Relaxed point defects in Mg2TeSe (P-6m2)

Each is one defect in a periodic cell, named by the atoms that it adds and removes. Nearby atoms may have rearranged, and its site needn't be the most stable one. Unless it was free, the lattice is the bulk crystal's, which may come from another functional.

One Se vacancy (Mg24Se11Te12, charge -2, atomic moments summing to 0.7 μB), relaxed in r2SCAN+rVV10:
47
Lattice="8.0265 0 -6.6503 -4.0133 6.9512 -6.6503 4.0133 6.9512 6.6503" pbc="T T T"
Mg 4.201 6.994 -11.434
Mg 4.15 7.088 -8.544
Mg 6.01 10.367 -8.478
Mg 6.021 3.433 -8.411
Mg 0.009 6.987 -8.378
Te 2.03 5.821 -6.656
Te 5.995 5.804 -6.705
Te 4.012 9.307 -6.678
Te 6.061 12.742 -6.652
Te 8.024 2.295 -6.605
Te -1.971 5.765 -6.641
Te -0.02 9.286 -6.599
Mg 1.987 3.484 -4.889
Mg 5.983 3.498 -4.895
Mg 7.999 6.931 -4.944
Mg 4.022 6.985 -4.93
Mg 6.054 10.415 -4.927
Mg 2.03 10.455 -4.9
Mg -0.049 6.952 -4.831
Se 5.881 1.233 -3.305
Se -0.004 4.475 -3.321
Se 3.967 4.646 -3.327
Se 7.885 4.709 -3.339
Se 6.006 8.106 -3.342
Se 10.023 8.06 -3.33
Se 2.127 8.17 -3.342
Se 8.024 11.428 -3.346
Se 4.063 11.612 -3.33
Mg -0.193 7.063 -1.937
Mg 5.966 3.498 -1.757
Mg 8.029 6.928 -1.769
Mg 3.969 6.956 -1.756
Mg 2.044 10.429 -1.764
Mg 6.043 10.439 -1.763
Mg 1.976 3.459 -1.716
Te 1.977 5.773 -0.006
Te 6.021 5.821 -0.013
Te 0.015 9.252 -0.043
Te 4.041 9.255 -0.003
Te 8.019 9.264 -0.003
Mg 3.996 6.91 1.742
Mg 8.051 6.961 1.755
Mg 2.01 10.369 1.754
Mg 1.997 3.287 1.927
Se 4.129 4.708 3.326
Se 6.011 8.095 3.332
Mg 4.047 6.943 4.918

One Se vacancy (Mg24Se11Te12, charge -1, atomic moments summing to 0.3 μB), relaxed in r2SCAN+rVV10:
47
Lattice="8.0265 0 -6.6503 -4.0133 6.9512 -6.6503 4.0133 6.9512 6.6503" pbc="T T T"
Mg 4.14 7.056 -11.505
Mg 4.173 7.005 -8.457
Mg 5.98 10.44 -8.504
Mg 6.002 3.462 -8.427
Mg 0.02 6.961 -8.377
Te 8.001 2.318 -6.676
Te 2.036 5.807 -6.666
Te 4.022 9.293 -6.699
Te -1.979 5.786 -6.614
Te 6.008 5.768 -6.629
Te -0.022 9.245 -6.582
Te 6.049 12.76 -6.643
Mg 2.004 3.463 -4.908
Mg 6.001 3.465 -4.879
Mg 4.017 6.977 -4.918
Mg 8.011 6.972 -4.922
Mg 2.012 10.43 -4.904
Mg 6.039 10.437 -4.933
Mg -0.002 6.903 -4.81
Se 2.06 8.121 -3.359
Se 6.017 1.182 -3.314
Se 0.021 4.503 -3.342
Se 3.984 4.618 -3.312
Se 7.925 4.716 -3.315
Se 10.007 8.089 -3.35
Se 5.992 8.155 -3.332
Se 4.037 11.598 -3.331
Se 8.044 11.565 -3.338
Mg -0.115 6.936 -1.819
Mg 3.983 6.947 -1.755
Mg 8.017 6.954 -1.751
Mg 2.011 10.43 -1.757
Mg 6.03 10.443 -1.755
Mg 2.019 3.449 -1.737
Mg 5.99 3.481 -1.734
Te -0.025 9.259 -0.075
Te 1.98 5.781 -0.01
Te 6.015 5.802 0.006
Te 4.017 9.259 -0.018
Te 8.029 9.267 -0.004
Mg 3.994 6.926 1.742
Mg 8.047 6.949 1.746
Mg 1.999 10.398 1.727
Mg 1.939 3.398 1.806
Se 4.051 4.677 3.345
Se 6.046 8.062 3.323
Mg 4.039 6.941 4.907

One Se vacancy (Mg24Se11Te12, charge -3, atomic moments summing to 0.3 μB), relaxed in r2SCAN+rVV10:
47
Lattice="8.0265 0 -6.6503 -4.0133 6.9512 -6.6503 4.0133 6.9512 6.6503" pbc="T T T"
Mg 4.436 7.164 -11.492
Se 4.062 4.691 -9.976
Se 2.09 8.122 -9.977
Mg 4.395 7.199 -8.473
Mg 5.985 3.519 -8.443
Mg 0.061 6.969 -8.417
Mg 5.979 10.318 -8.403
Te 4.019 2.32 -6.651
Te 2.049 5.835 -6.655
Te 6.083 12.759 -6.655
Te 8.057 9.28 -6.58
Te 6 5.738 -6.521
Te 3.999 9.315 -6.531
Mg 6.043 3.427 -4.865
Mg 1.985 3.5 -4.91
Mg 8.027 6.915 -4.916
Mg -0.112 6.962 -4.908
Mg 3.995 6.965 -4.879
Mg 1.943 10.419 -4.896
Mg 6.065 10.467 -4.893
Se -0.019 4.589 -3.377
Se 3.949 4.621 -3.317
Se 7.975 4.641 -3.283
Se 1.948 8.111 -3.311
Se 5.977 8.142 -3.279
Se 9.994 8.058 -3.343
Se -0.021 11.536 -3.349
Se 4.045 11.599 -3.331
Mg -0.432 7.134 -1.917
Mg 6.041 3.478 -1.755
Mg 1.969 10.376 -1.766
Mg 1.977 3.494 -1.742
Mg 3.919 6.936 -1.729
Mg 8.041 6.92 -1.747
Mg 6.035 10.473 -1.733
Te -0.061 2.327 -0.143
Te 4.035 2.329 -0.075
Te 2.043 12.709 -0.132
Te 1.971 5.773 -0.003
Te 6.018 5.8 -0.012
Te 4.02 9.261 -0.004
Mg 3.958 6.876 1.717
Mg 8.076 6.935 1.723
Mg 2.024 10.444 1.747
Mg 1.946 3.025 1.906
Se 6.029 8.055 3.27
Mg 4.02 6.929 4.868

One Te vacancy (Mg24Se12Te11, charge -2), loosely relaxed in r2SCAN+rVV10:
47
Lattice="8.0265 0 -6.6503 -4.0133 6.9512 -6.6503 4.0133 6.9512 6.6503" pbc="T T T"
Mg 3.998 7.558 -11.706
Se 1.938 8.095 -9.835
Se 6.04 8.08 -9.843
Mg 4.032 6.855 -8.455
Mg -0.041 6.944 -8.379
Mg 6.08 10.499 -8.423
Mg 6.495 3.175 -8.284
Te 6.112 5.666 -6.663
Te 2.032 5.795 -6.65
Te 4.184 2.314 -6.649
Te -2.076 5.943 -6.644
Te 4.009 9.286 -6.614
Mg 6.458 3.246 -4.981
Mg 2.102 3.498 -4.878
Mg 4.077 6.886 -4.916
Mg 7.995 6.923 -4.929
Mg -0.007 6.99 -4.917
Mg 1.922 10.425 -4.897
Mg 6.049 10.514 -4.902
Se -0.019 4.669 -3.466
Se 4.025 4.649 -3.339
Se 1.991 8.105 -3.33
Se 6.015 8.095 -3.341
Se 0.009 11.59 -3.322
Se 3.998 11.592 -3.315
Se 7.981 11.55 -3.322
Se 8.028 4.683 -3.194
Mg 5.923 3.497 -1.772
Mg 3.966 6.882 -1.766
Mg 1.54 3.204 -1.657
Mg 0.026 6.93 -1.745
Mg 8.048 6.992 -1.747
Mg 6.113 10.406 -1.75
Mg 1.979 10.519 -1.745
Te 3.844 2.323 0.003
Te 1.922 5.654 -0.016
Te 6.027 5.802 -0.007
Te 10.117 5.943 0.001
Te 0.014 9.288 -0.01
Te 4.024 9.261 -0.043
Mg 1.56 3.23 1.666
Mg 8.07 6.951 1.742
Mg 3.983 6.861 1.759
Mg 1.932 10.498 1.786
Se 1.953 8.058 3.174
Se 6.058 8.093 3.186
Mg 4.019 7.444 4.961

One Te vacancy (Mg24Se12Te11, charge -1, atomic moments summing to 0.3 μB), loosely relaxed in r2SCAN+rVV10:
47
Lattice="8.0265 0 -6.6503 -4.0133 6.9512 -6.6503 4.0133 6.9512 6.6503" pbc="T T T"
Mg 4.008 6.863 -8.644
Mg -0.023 6.927 -8.36
Mg 6.042 10.44 -8.35
Mg 6.298 3.149 -8.244
Te 6.081 5.715 -6.751
Te 2.038 5.788 -6.653
Te 4.111 2.283 -6.591
Te -2.077 5.894 -6.605
Te 4.023 9.294 -6.621
Mg 8.005 1.022 -5.521
Mg 4.097 6.909 -4.968
Mg 8.005 6.91 -4.957
Mg 0.013 6.969 -4.931
Mg 2.005 10.413 -4.886
Mg 6.076 10.493 -4.864
Mg 2.052 3.511 -4.769
Mg 6.109 3.549 -4.846
Se 4.096 4.676 -3.392
Se 6.005 1.185 -3.308
Se -0.005 4.595 -3.332
Se 8.04 4.679 -3.263
Se -1.999 8.147 -3.317
Se 1.994 8.095 -3.336
Se 6.034 8.072 -3.339
Se 7.998 11.444 -3.252
Se 4.003 11.594 -3.304
Mg 4.02 6.912 -1.796
Mg 0.019 6.967 -1.773
Mg 5.954 3.45 -1.738
Mg 8.051 6.955 -1.74
Mg 6.116 10.371 -1.712
Mg 2.025 10.475 -1.715
Mg 1.365 3.003 -1.377
Te 1.968 5.67 -0.07
Te 3.903 2.338 -0.007
Te 6.038 5.78 0.003
Te 10.112 5.899 0.031
Te 0.03 9.283 -0.006
Te 4.036 9.26 -0.025
Mg 3.982 6.914 1.679
Mg 1.917 3.492 1.835
Mg 8.059 6.932 1.773
Mg 1.954 10.497 1.835
Se 1.971 8.041 3.234
Se 4.003 4.64 3.324
Se 6.018 8.081 3.293
Mg 3.989 7.028 4.785

One interstitial Se atom (Mg24Se13Te12, charge -2), loosely relaxed in r2SCAN+rVV10:
49
Lattice="8.0265 0 -6.6503 -4.0133 6.9512 -6.6503 4.0133 6.9512 6.6503" pbc="T T T"
Mg 3.921 6.91 -11.479
Se 5.517 7.78 -9.661
Mg 6.148 10.325 -8.588
Mg -0.103 6.879 -8.494
Mg 6.017 3.551 -8.409
Mg 3.773 6.782 -8.282
Te -2.042 5.831 -6.583
Te 1.927 5.784 -6.585
Te 6.052 5.766 -6.605
Te 4.024 9.234 -6.592
Te 5.997 12.731 -6.622
Mg -0.103 7.005 -5.024
Mg 1.999 10.281 -5.016
Mg 2.042 3.453 -4.931
Mg 5.996 3.468 -4.93
Mg 8.068 6.949 -4.916
Mg 5.996 10.402 -4.917
Mg 4.09 6.901 -4.843
Se -0.052 9.263 -3.862
Se 5.941 1.091 -3.412
Se 1.989 1.25 -3.411
Se 4.088 4.619 -3.411
Se 8.1 4.603 -3.328
Se -0.019 4.703 -3.315
Se 6.147 8.052 -3.317
Se 10.019 8.232 -3.315
Se 3.946 11.533 -3.316
Se 7.904 11.484 -3.318
Se 2.487 7.873 -3.059
Mg -0.028 7.112 -1.92
Mg 1.891 10.375 -1.906
Mg 6.149 3.436 -1.847
Mg 1.994 3.602 -1.843
Mg 8.097 6.918 -1.762
Mg 5.963 10.374 -1.764
Mg 4.254 6.852 -1.661
Te 4.038 2.331 -0.507
Te 8.042 9.271 -0.06
Te 2.057 5.844 0.036
Te 0.015 9.281 -0.001
Te 4.032 9.303 0.036
Te 0.049 2.395 0.06
Te 6.073 5.733 0.055
Mg 2.122 3.578 1.591
Mg 8.034 6.976 1.713
Mg 2.002 10.458 1.739
Mg 4.036 7.044 1.812
Se 4.015 5.19 3.609
Mg 3.995 7.22 5.003

One interstitial Se atom (Mg24Se13Te12, charge -1, atomic moments summing to 0.6 μB), relaxed in r2SCAN+rVV10:
49
Lattice="8.0265 0 -6.6503 -4.0133 6.9512 -6.6503 4.0133 6.9512 6.6503" pbc="T T T"
Mg 4.076 6.951 -11.5
Se 2.136 8.036 -10.167
Se 5.866 8.045 -9.682
Mg 5.99 3.496 -8.355
Mg -0.059 6.686 -8.45
Mg 3.941 6.959 -8.337
Mg 6.046 10.424 -8.305
Te 4.021 2.321 -6.65
Te 1.983 5.821 -6.666
Te 6.032 5.798 -6.601
Te 8.032 9.281 -6.568
Te 6.021 12.742 -6.609
Te -1.962 5.843 -6.512
Te 3.98 9.284 -6.506
Se -0.012 9.269 -5.148
Mg 2.027 3.454 -4.916
Mg 5.998 3.468 -4.907
Mg 3.981 7.001 -4.852
Mg 8.009 6.987 -4.856
Mg 6.057 10.436 -4.853
Mg 0.09 6.827 -4.772
Mg 2.069 10.553 -4.777
Se 3.99 4.778 -3.523
Se -0.062 4.639 -3.299
Se 8.048 4.665 -3.3
Se 6.046 8.113 -3.275
Se 10.004 8.126 -3.28
Se 4.018 11.53 -3.296
Se 8.011 11.55 -3.276
Se 2.119 8.01 -3.035
Se 0.02 11.743 -3.038
Mg 6.299 3.534 -1.783
Mg 1.818 3.684 -1.803
Mg 4.04 6.881 -1.694
Mg 8.058 6.971 -1.708
Mg 6.025 10.389 -1.709
Mg -0.016 6.982 -1.648
Mg 1.997 10.417 -1.649
Te 4.013 2.32 -1.224
Te 0.054 2.337 -0.016
Te 6.02 5.755 -0.015
Te 4.023 9.275 0.039
Te 2.025 5.756 0.134
Mg 8.031 6.973 1.735
Mg 3.981 6.902 1.797
Mg 1.998 10.397 1.792
Mg 1.855 3.486 1.867
Se 5.893 8.023 3.128
Mg 4.067 7.013 4.958

One interstitial Te atom (Mg24Se12Te13, charge -2), relaxed in r2SCAN+rVV10:
49
Lattice="8.0265 0 -6.6503 -4.0133 6.9512 -6.6503 4.0133 6.9512 6.6503" pbc="T T T"
Mg 3.936 6.908 -11.484
Se 5.505 7.744 -9.637
Mg -0.109 6.891 -8.502
Mg 6.114 10.384 -8.528
Mg 5.996 3.557 -8.405
Mg 3.745 6.75 -8.299
Te -2.069 5.81 -6.611
Te 1.928 5.764 -6.59
Te 6.055 5.764 -6.583
Te 4.068 9.214 -6.628
Te 5.991 12.736 -6.607
Mg -0.117 6.788 -5.005
Mg 2.172 10.357 -5.039
Mg 2.062 3.442 -4.931
Mg 5.977 3.451 -4.934
Mg 8.071 6.973 -4.912
Mg 6.008 10.394 -4.912
Mg 4.083 6.908 -4.845
Te -0.054 9.265 -3.909
Se 5.96 1.08 -3.442
Se 4.09 4.633 -3.438
Se 8.073 4.619 -3.307
Se -0.018 4.671 -3.293
Se 6.159 8.048 -3.316
Se 10.02 8.247 -3.31
Se 3.96 11.546 -3.304
Se 7.892 11.474 -3.313
Se 2.529 7.874 -3.033
Mg 6.145 3.419 -1.863
Mg -0.052 7.059 -1.866
Mg 1.927 10.382 -1.882
Mg 2.021 3.602 -1.849
Mg 8.113 6.937 -1.759
Mg 5.962 10.354 -1.764
Mg 4.292 6.849 -1.669
Te 4.046 2.328 -0.576
Te 8.038 9.273 -0.066
Te 6.086 5.74 0.045
Te 2.054 5.885 0.006
Te 0.015 9.28 0.011
Te 0.037 2.402 0.054
Te 4.037 9.309 0.054
Mg 1.939 3.704 1.61
Mg 8.03 6.995 1.713
Mg 1.989 10.449 1.743
Mg 4.036 7.04 1.811
Se 5.995 8.193 3.218
Se 3.993 5.229 3.638
Mg 3.982 7.258 4.998

One interstitial Te atom (Mg24Se12Te13, charge -1, atomic moments summing to 0.5 μB), relaxed in r2SCAN+rVV10:
49
Lattice="8.0265 0 -6.6503 -4.0133 6.9512 -6.6503 4.0133 6.9512 6.6503" pbc="T T T"
Mg 4.098 6.954 -11.502
Se 2.166 8.034 -10.184
Se 5.83 8.033 -9.65
Mg -0.084 6.665 -8.414
Mg 5.963 3.497 -8.349
Mg 3.928 6.94 -8.339
Mg 6.07 10.437 -8.32
Te 1.993 5.797 -6.688
Te 4.02 2.319 -6.635
Te 6.031 5.8 -6.592
Te 8.031 9.28 -6.574
Te 6.022 12.747 -6.601
Te -1.974 5.815 -6.514
Te 4.024 9.282 -6.51
Te -0.009 9.272 -5.15
Mg 2.029 3.419 -4.895
Mg 5.971 3.481 -4.886
Mg 3.964 7.016 -4.852
Mg 7.988 7.007 -4.852
Mg 0.113 6.656 -4.795
Mg 6.083 10.445 -4.85
Mg 2.212 10.666 -4.818
Se 3.968 4.801 -3.543
Se -0.07 4.593 -3.275
Se 8.01 4.693 -3.276
Se 6.049 8.123 -3.276
Se 9.994 8.127 -3.279
Se 4.055 11.539 -3.271
Se 8.017 11.541 -3.275
Se 2.142 7.979 -3.003
Se 0.022 11.781 -3.006
Mg 1.817 3.725 -1.764
Mg 6.33 3.516 -1.745
Mg 4.054 6.875 -1.696
Mg -0.04 6.998 -1.661
Mg 8.077 6.997 -1.705
Mg 1.993 10.387 -1.67
Mg 6.039 10.364 -1.703
Te 4.011 2.318 -1.341
Te 0.027 2.34 -0.038
Te 6.036 5.788 -0.044
Te 4.026 9.272 0.045
Te 2.006 5.786 0.136
Mg 1.7 3.561 1.843
Mg 3.976 6.881 1.797
Mg 8.057 6.99 1.755
Mg 1.994 10.372 1.792
Se 5.882 7.991 3.108
Mg 4.06 7.031 4.958

One interstitial Mg atom (Mg25Se12Te12, charge +2), relaxed in r2SCAN+rVV10:
49
Lattice="8.0265 0 -6.6503 -4.0133 6.9512 -6.6503 4.0133 6.9512 6.6503" pbc="T T T"
Mg 3.953 6.923 -11.577
Se 5.9 8.008 -9.983
Se 1.98 8.095 -9.92
Mg 5.976 3.426 -8.432
Mg 3.982 6.869 -8.381
Mg 0.009 6.962 -8.354
Mg 5.787 10.58 -8.316
Te 7.985 2.296 -6.674
Te 2.043 5.722 -6.675
Te 4.026 9.209 -6.657
Te 6.003 5.723 -6.631
Te 0.01 9.249 -6.388
Mg 0.015 6.631 -4.991
Mg 8.017 6.965 -4.952
Mg 6.057 10.39 -4.952
Mg 2.254 10.553 -5
Mg 2.058 3.423 -4.871
Mg 5.979 3.424 -4.872
Mg 4.052 6.868 -4.928
Se 6.029 8.097 -3.384
Se 8.023 11.53 -3.386
Se 2.019 1.136 -3.268
Se -0.007 4.545 -3.331
Se 4 4.578 -3.269
Se 7.968 4.634 -3.323
Se 2.111 7.998 -3.324
Mg -0.003 9.242 -3.329
Se 4.049 11.578 -3.33
Mg 8.024 6.987 -1.781
Mg 6.066 10.374 -1.783
Mg 2.037 3.426 -1.7
Mg 5.984 3.435 -1.705
Mg -0.006 6.634 -1.671
Mg 4.086 6.921 -1.728
Mg 2.27 10.524 -1.659
Te 0.016 9.252 -0.268
Te 2.052 5.802 -0.005
Te 6.06 5.812 -0.021
Te 10.007 5.823 0.028
Te 4.077 9.247 0.022
Te 8.039 9.253 -0.002
Te 1.974 12.744 -0.009
Mg 1.754 3.595 1.666
Mg 4.047 6.987 1.724
Mg 1.979 10.378 1.698
Mg 8.021 6.987 1.781
Se 3.977 4.744 3.323
Se 1.973 8.09 3.264
Mg 3.976 6.989 4.924

Se in place of one Mg atom (Mg23Se13Te12, charge +2), relaxed in r2SCAN+rVV10:
48
Lattice="8.0265 0 -6.6503 -4.0133 6.9512 -6.6503 4.0133 6.9512 6.6503" pbc="T T T"
Se 3.987 6.921 -11.96
Mg 4.007 6.947 -8.591
Mg 5.919 3.466 -8.41
Mg 0.032 7.048 -8.418
Mg 6.099 10.316 -8.426
Te 1.963 5.812 -6.676
Te 6.028 5.766 -6.682
Te 4.075 9.286 -6.68
Te 4.004 2.321 -6.622
Te 8.041 2.343 -6.56
Te -1.944 5.766 -6.543
Te 5.987 12.722 -6.546
Mg 1.968 3.519 -4.913
Mg 4.014 6.943 -4.945
Mg 8.018 6.89 -4.916
Mg 2.076 10.436 -4.913
Mg 5.963 3.519 -4.845
Mg 0.067 7.01 -4.84
Mg 6.031 10.331 -4.834
Se 1.979 1.167 -3.293
Se 5.957 1.216 -3.308
Se 0.002 4.561 -3.252
Se 4.012 4.664 -3.342
Se 8.07 4.659 -3.266
Se -1.93 8.114 -3.322
Se 2.024 8.089 -3.333
Se 5.984 8.086 -3.334
Se 10.02 8.073 -3.295
Se 7.988 11.506 -3.302
Se 0.017 11.59 -3.292
Se 3.956 11.597 -3.26
Mg 2.131 3.486 -1.81
Mg 4.014 6.943 -1.773
Mg 7.948 7.059 -1.812
Mg 1.973 10.325 -1.796
Mg 6.045 3.503 -1.733
Mg 0.023 6.928 -1.727
Mg 5.99 10.423 -1.726
Te 4.038 2.351 0.014
Te 2.005 5.737 -0.003
Te 6.085 5.817 -0.001
Te 0.026 9.259 0.034
Te 3.998 9.288 0
Mg 4.012 6.941 1.676
Mg 2.078 3.489 1.811
Mg 7.965 7.006 1.819
Mg 2.01 10.349 1.82
Mg 4.01 6.953 4.718

Se in place of one Mg atom (Mg23Se13Te12, charge -2), relaxed in r2SCAN+rVV10:
48
Lattice="8.0265 0 -6.6503 -4.0133 6.9512 -6.6503 4.0133 6.9512 6.6503" pbc="T T T"
Se 2.977 7.751 -10.801
Mg 4.283 6.831 -8.748
Mg 6.044 3.405 -8.411
Mg 6.103 10.35 -8.429
Mg -0.221 6.675 -8.266
Te 2.092 5.801 -6.77
Te 6.059 5.772 -6.684
Te 4.035 9.199 -6.733
Te -0.029 9.306 -6.567
Te 4.102 2.254 -6.547
Mg 6.302 3.3 -5.035
Mg 2.034 3.527 -4.969
Mg 4.025 6.941 -4.969
Mg 6.093 10.442 -4.974
Mg 0.033 6.927 -4.949
Mg 8.039 6.913 -4.933
Mg 2.052 10.408 -4.93
Se 7.994 4.543 -3.407
Se 0.051 4.672 -3.423
Se 3.989 4.74 -3.352
Se 2.096 8.128 -3.356
Se 4.068 11.552 -3.379
Se -1.725 8.135 -3.272
Se 6.052 8.073 -3.346
Se 8.101 11.349 -3.262
Se 0.055 11.571 -3.342
Se 5.201 1.483 -2.816
Mg 2.074 3.535 -1.858
Mg 8.058 6.911 -1.768
Mg 0.104 6.963 -1.766
Mg 4.013 6.967 -1.792
Mg 6.156 10.351 -1.754
Mg 6.025 3.656 -1.679
Mg 2.039 10.493 -1.731
Te 0.155 2.361 -0.287
Te 10.016 5.689 -0.174
Te 2.057 5.792 0.014
Te 6.046 5.853 0.011
Te 0.086 9.243 0.015
Te 4.063 9.267 -0.046
Te 1.905 12.724 0.107
Mg 1.976 3.362 1.731
Mg 3.996 6.949 1.778
Mg 8.127 6.911 1.783
Mg 2.024 10.402 1.761
Se 1.987 8.038 3.291
Se 5.907 8.035 3.267
Mg 4.019 6.894 4.956

Se in place of one Mg atom (Mg23Se13Te12, charge -4), relaxed in r2SCAN+rVV10:
48
Lattice="8.0265 0 -6.6503 -4.0133 6.9512 -6.6503 4.0133 6.9512 6.6503" pbc="T T T"
Se 3.069 6.228 -11.303
Mg 3.903 6.754 -9.024
Mg -0.078 7.034 -8.397
Mg 6.033 10.16 -8.428
Mg 6.223 3.306 -8.195
Te -1.978 5.802 -6.663
Te 2.066 5.814 -6.717
Te 6.003 5.835 -6.688
Te 4.078 9.319 -6.513
Te 4.021 2.18 -6.422
Mg 6.136 10.876 -5.053
Mg 4.001 6.946 -4.967
Mg 7.992 6.913 -4.97
Mg 2.006 3.512 -4.877
Mg -0.005 6.957 -4.94
Mg 2.064 10.481 -4.889
Mg 6.006 3.432 -4.848
Se 7.883 4.588 -3.514
Se 0.1 11.547 -3.405
Se 1.909 1.193 -3.256
Se 0.037 4.672 -3.348
Se 3.934 4.726 -3.324
Se -1.923 8.088 -3.285
Se 2.009 8.124 -3.304
Se 5.964 8.096 -3.338
Se 4.038 11.606 -3.3
Se 5.787 1.571 -2.924
Se 8.316 11.026 -2.867
Mg 7.876 7.111 -1.89
Mg 4.014 6.95 -1.768
Mg 6.051 10.36 -1.761
Mg 1.92 3.441 -1.71
Mg -0.014 7.007 -1.742
Mg 2.049 10.511 -1.734
Mg 6.033 3.674 -1.611
Te 9.823 5.678 -0.789
Te 2.02 5.802 -0.024
Te 6.063 5.902 0.049
Te 4.048 9.276 -0.019
Te 0.06 2.216 0.072
Te 3.965 2.382 0.119
Te 0.045 9.34 0.052
Mg 8.717 6.866 1.717
Mg 1.969 3.447 1.785
Mg 4.039 6.937 1.791
Mg 1.988 10.481 1.858
Se 2.062 8.082 3.164
Mg 4.06 6.949 4.981

Se in place of one Mg atom (Mg23Se13Te12, charge +1, atomic moments summing to 0.6 μB), loosely relaxed in r2SCAN+rVV10:
48
Lattice="8.0265 0 -6.6503 -4.0133 6.9512 -6.6503 4.0133 6.9512 6.6503" pbc="T T T"
Se 3.952 6.88 -12.753
Mg 4.01 6.945 -8.862
Mg 5.869 3.488 -8.368
Mg 0.067 7.104 -8.381
Mg 6.121 10.282 -8.387
Te 1.999 5.84 -6.668
Te 5.981 5.813 -6.67
Te 4.06 9.219 -6.679
Te 4.005 2.269 -6.559
Te -1.674 5.677 -6.588
Te -0.008 9.318 -6.555
Te 8.083 9.283 -6.551
Te 5.703 12.521 -6.595
Mg 1.969 3.561 -4.894
Mg 4 6.941 -4.915
Mg 7.983 6.87 -4.901
Mg 2.108 10.413 -4.893
Mg 5.964 3.512 -4.805
Mg 0.075 7.003 -4.769
Mg 6.018 10.312 -4.773
Se 1.982 1.179 -3.28
Se 5.925 1.224 -3.296
Se 0.009 4.629 -3.255
Se 7.997 4.629 -3.283
Se 3.991 4.661 -3.311
Se -1.897 8.145 -3.292
Se 2.043 8.113 -3.285
Se 5.992 8.059 -3.298
Se 10.015 8.076 -3.273
Se 3.998 11.547 -3.263
Se 7.997 11.463 -3.289
Se 0.036 11.613 -3.251
Mg 2.087 3.525 -1.786
Mg 4.014 6.946 -1.757
Mg 7.961 7.001 -1.796
Mg 2.03 10.363 -1.76
Mg 6.005 3.425 -1.705
Mg -0.02 6.996 -1.692
Mg 6.067 10.43 -1.693
Te 0.027 2.626 0.042
Te 1.998 5.768 0.029
Te 6.048 5.788 0.016
Te 4.051 9.259 0.033
Mg 4.025 6.917 1.67
Mg 2.052 3.496 1.88
Mg 7.984 6.973 1.884
Mg 2.029 10.379 1.873
Mg 4.017 7.011 4.645

Se in place of one Mg atom (Mg23Se13Te12, charge -1, atomic moments summing to 0.6 μB), loosely relaxed in r2SCAN+rVV10:
48
Lattice="8.0265 0 -6.6503 -4.0133 6.9512 -6.6503 4.0133 6.9512 6.6503" pbc="T T T"
Se 3.008 7.728 -10.955
Mg 4.245 6.806 -8.764
Mg 6.058 3.417 -8.41
Mg 6.163 10.344 -8.434
Mg -0.233 6.651 -8.256
Te 4.069 9.264 -6.759
Te 2.072 5.792 -6.743
Te 6.065 5.782 -6.687
Te 0.026 9.291 -6.631
Te 5.974 12.674 -6.635
Te 4.11 2.254 -6.533
Mg 6.299 3.37 -5.061
Mg 2.041 3.528 -4.968
Mg 4.034 6.959 -4.977
Mg 0.017 6.929 -4.948
Mg 8.044 6.903 -4.921
Mg 2.068 10.392 -4.931
Mg 6.106 10.375 -4.897
Se 8.04 4.567 -3.373
Se 0.052 4.674 -3.424
Se 4.02 4.728 -3.372
Se 2.079 8.116 -3.371
Se 4.032 11.539 -3.352
Se 10.021 8.024 -3.329
Se 6.045 8.068 -3.337
Se -1.76 8.15 -3.294
Se 0.029 11.578 -3.334
Se 8.091 11.335 -3.24
Se 5.308 1.373 -2.835
Mg 2.105 3.549 -1.869
Mg 0.084 6.958 -1.772
Mg 4.001 6.978 -1.796
Mg 6.03 3.657 -1.745
Mg 8.057 6.96 -1.74
Mg 6.158 10.342 -1.713
Mg 2.039 10.476 -1.732
Te 0.175 2.394 -0.303
Te 2.057 5.79 0.001
Te 6.025 5.818 -0.021
Te 0.083 9.238 0.022
Te 4.057 9.284 -0.031
Te 1.884 12.714 0.09
Mg 2.018 3.384 1.711
Mg 7.93 6.92 1.824
Mg 3.99 6.964 1.757
Mg 2.028 10.411 1.766
Se 5.91 8.037 3.276
Mg 3.996 6.909 4.938

Se in place of one Mg atom (Mg23Se13Te12, charge -3, atomic moments summing to 0.6 μB), loosely relaxed in r2SCAN+rVV10:
48
Lattice="8.0265 0 -6.6503 -4.0133 6.9512 -6.6503 4.0133 6.9512 6.6503" pbc="T T T"
Mg 3.829 6.814 -9.563
Mg 5.99 10.091 -8.402
Mg 6.19 3.408 -8.25
Mg -0.039 6.969 -8.236
Te 2.099 5.848 -6.688
Te 6.06 5.825 -6.624
Te 0.004 9.326 -6.555
Te 4.08 2.267 -6.466
Te -2.033 5.814 -6.512
Te 4.086 9.348 -6.476
Mg 4.034 6.944 -4.968
Se 6.462 12.988 -4.995
Mg 6.083 3.468 -4.858
Mg 2.029 3.588 -4.886
Mg 0.054 6.936 -4.91
Mg 8.06 6.899 -4.943
Mg 2.101 10.461 -4.829
Mg 6.073 10.496 -4.796
Se 0.147 11.54 -3.459
Se 7.976 4.571 -3.437
Se 2.033 1.178 -3.313
Se 0.052 4.662 -3.313
Se 3.992 4.712 -3.284
Se -1.936 8.063 -3.339
Se 2.01 8.106 -3.282
Se 5.989 8.133 -3.316
Se 3.967 11.547 -3.1
Se 5.833 1.504 -2.978
Se 8.235 11.207 -2.986
Mg 4.014 6.983 -1.755
Mg 7.912 7.192 -1.829
Mg 1.989 3.47 -1.705
Mg -0.015 6.982 -1.717
Mg 2.009 10.519 -1.663
Mg 6.078 3.628 -1.609
Mg 6.07 10.399 -1.627
Te 10.021 5.737 -1.028
Te 0.056 2.235 0.023
Te 2.05 5.791 -0.017
Te 6.147 5.885 0.032
Te 0.027 9.317 0.037
Te 4.059 9.276 0.046
Mg 1.995 3.437 1.766
Mg 4.044 6.929 1.76
Mg 2.009 10.463 1.821
Mg 8.141 6.971 1.935
Se 2.054 8.166 3.154
Mg 4.265 7.004 4.918
